Relaxed structures from a DFT study of N on O's site next to N on O's site in ZnO (P63mc)

They can include metastable forms, forms that only their symmetry keeps from distorting, and reference structures, such as a clean host or a free molecule. Many lattices were held, and may come from another functional. Learned potentials proposed many of the starting structures, and made any amorphous part.

A supercell with the defect (2 N, 68 O and 70 Zn atoms, charge +1, net moment 1 μB), relaxed in HSE06:
140
Lattice="0 11.2078 -5.2115 8.0885 -8.4059 -5.2115 -8.0885 -8.4059 -5.2115" pbc="T T T"
O 0.012 -9.347 -13.659
O -0.048 -3.7 -13.534
Zn 1.64 -4.633 -13.084
Zn -0.014 -7.483 -13.003
Zn -1.655 -4.698 -12.96
Zn -3.22 -1.88 -13.03
Zn 0.009 -1.801 -12.972
Zn 3.241 -1.824 -12.978
O -1.611 -10.244 -11.052
O -3.217 -7.47 -11.059
O 1.624 -4.662 -11.098
O -3.207 -1.893 -11.05
O -4.835 0.877 -11.065
O 4.84 0.942 -11.055
O 0.03 -13.021 -11.032
O 1.64 -10.314 -11.045
O 0.015 -7.485 -11.039
O 3.227 -7.473 -11.049
O -1.622 -4.687 -11
O 3.222 -1.857 -11.023
O -0.002 -1.835 -11.01
O 1.602 0.938 -11.045
O -1.658 0.983 -11.038
Zn 1.738 -12.179 -10.442
Zn -1.622 -12.083 -10.414
Zn 0.026 -9.357 -10.415
Zn -1.6 -6.559 -10.395
Zn 1.618 -6.516 -10.43
Zn -3.232 -3.744 -10.38
Zn 0.009 -3.728 -10.447
Zn 3.231 -3.739 -10.431
Zn -4.821 -0.998 -10.424
Zn -1.633 -0.893 -10.423
Zn 1.617 -0.912 -10.381
Zn 4.853 -0.924 -10.427
Zn -3.286 1.94 -10.429
Zn -0.012 1.875 -10.409
Zn 3.22 1.867 -10.417
Zn 6.457 1.862 -10.419
Zn -6.519 1.473 -10.349
Zn -0.289 -14.745 -10.221
O 1.63 -12.139 -8.467
O -4.824 -6.473 -8.465
O 1.621 -6.53 -8.453
O 0.002 -3.74 -8.463
O 3.247 -3.748 -8.454
O 4.871 -0.936 -8.453
O -6.483 1.873 -8.461
O -3.259 1.888 -8.455
O -4.833 4.741 -8.498
O -1.618 4.665 -8.454
O 1.615 4.667 -8.452
O 4.864 4.661 -8.454
O -1.615 -12.119 -8.436
O -3.256 -9.314 -8.434
O -0.001 -9.342 -8.44
O 3.231 -9.333 -8.44
O -1.615 -6.542 -8.422
O 4.867 -6.541 -8.438
O -6.427 -3.764 -8.395
O -3.257 -3.738 -8.399
O 6.494 -3.748 -8.439
O -4.86 -0.925 -8.448
O -1.636 -0.919 -8.448
O 1.623 -0.926 -8.403
O 0.001 1.868 -8.423
O 3.234 1.866 -8.431
O 6.479 1.869 -8.444
Zn -0.022 -1.873 -7.855
Zn -4.853 -10.299 -7.841
Zn 1.617 -10.267 -7.814
Zn 4.852 -10.263 -7.826
Zn -1.631 -10.245 -7.805
Zn -3.24 -7.451 -7.796
Zn 0.013 -7.472 -7.82
Zn 3.235 -7.464 -7.824
Zn -1.61 -4.667 -7.819
Zn 1.619 -4.663 -7.822
Zn 4.864 -4.671 -7.816
Zn -6.463 -1.874 -7.815
Zn -3.241 -1.855 -7.814
Zn 3.258 -1.881 -7.844
Zn 6.478 -1.875 -7.817
Zn -4.849 0.939 -7.805
Zn 1.618 0.945 -7.788
Zn 4.858 0.927 -7.827
Zn -1.641 0.95 -7.834
Zn -0.001 3.748 -7.817
Zn 3.233 3.747 -7.833
Zn -3.249 3.756 -7.836
Zn -1.635 6.535 -7.845
Zn 1.618 6.528 -7.814
Zn -4.831 -4.659 -7.657
N -6.361 -7.922 -6.185
O -0.034 -1.888 -5.876
O 3.274 -1.896 -5.866
O -1.637 0.926 -5.85
O -3.249 3.727 -5.854
O 3.246 3.763 -5.856
O -1.66 6.501 -5.861
O -0.077 9.243 -5.867
O -0.004 -7.471 -5.84
O 3.221 -7.476 -5.843
O 6.477 -7.465 -5.828
O -3.296 -7.371 -5.815
O -1.653 -4.651 -5.836
O 1.616 -4.665 -5.844
O 4.884 -4.674 -5.833
O -3.254 -1.878 -5.834
O 1.633 0.932 -5.774
O 0.007 3.746 -5.831
O 1.618 6.518 -5.825
N -6.421 -6.943 -5.531
Zn -3.326 -3.742 -5.264
Zn 1.619 -1.014 -5.338
Zn -0.039 1.879 -5.261
Zn 3.29 1.914 -5.261
Zn -1.599 -6.525 -5.22
Zn 1.608 -6.531 -5.216
Zn 4.814 -6.543 -5.218
Zn -4.58 -5.986 -5.212
Zn 3.245 -3.755 -5.214
Zn -0.014 -3.746 -5.221
Zn -4.859 -0.925 -5.202
Zn -1.627 -0.941 -5.221
Zn 4.852 -0.923 -5.207
Zn -3.246 1.868 -5.208
Zn -1.636 4.647 -5.212
Zn 1.632 4.651 -5.178
Zn -0.045 7.374 -5.215
O 1.612 -1.035 -3.351
O -3.244 -3.72 -3.265
O 0.017 1.856 -3.253
O -0.002 -3.764 -3.243
O 3.245 -3.762 -3.235
O -1.613 -0.928 -3.237
Zn 1.672 0.867 -3.096
Zn -0.014 -1.897 -2.642
Zn -1.603 0.933 -2.608
Zn 0.019 3.721 -2.599
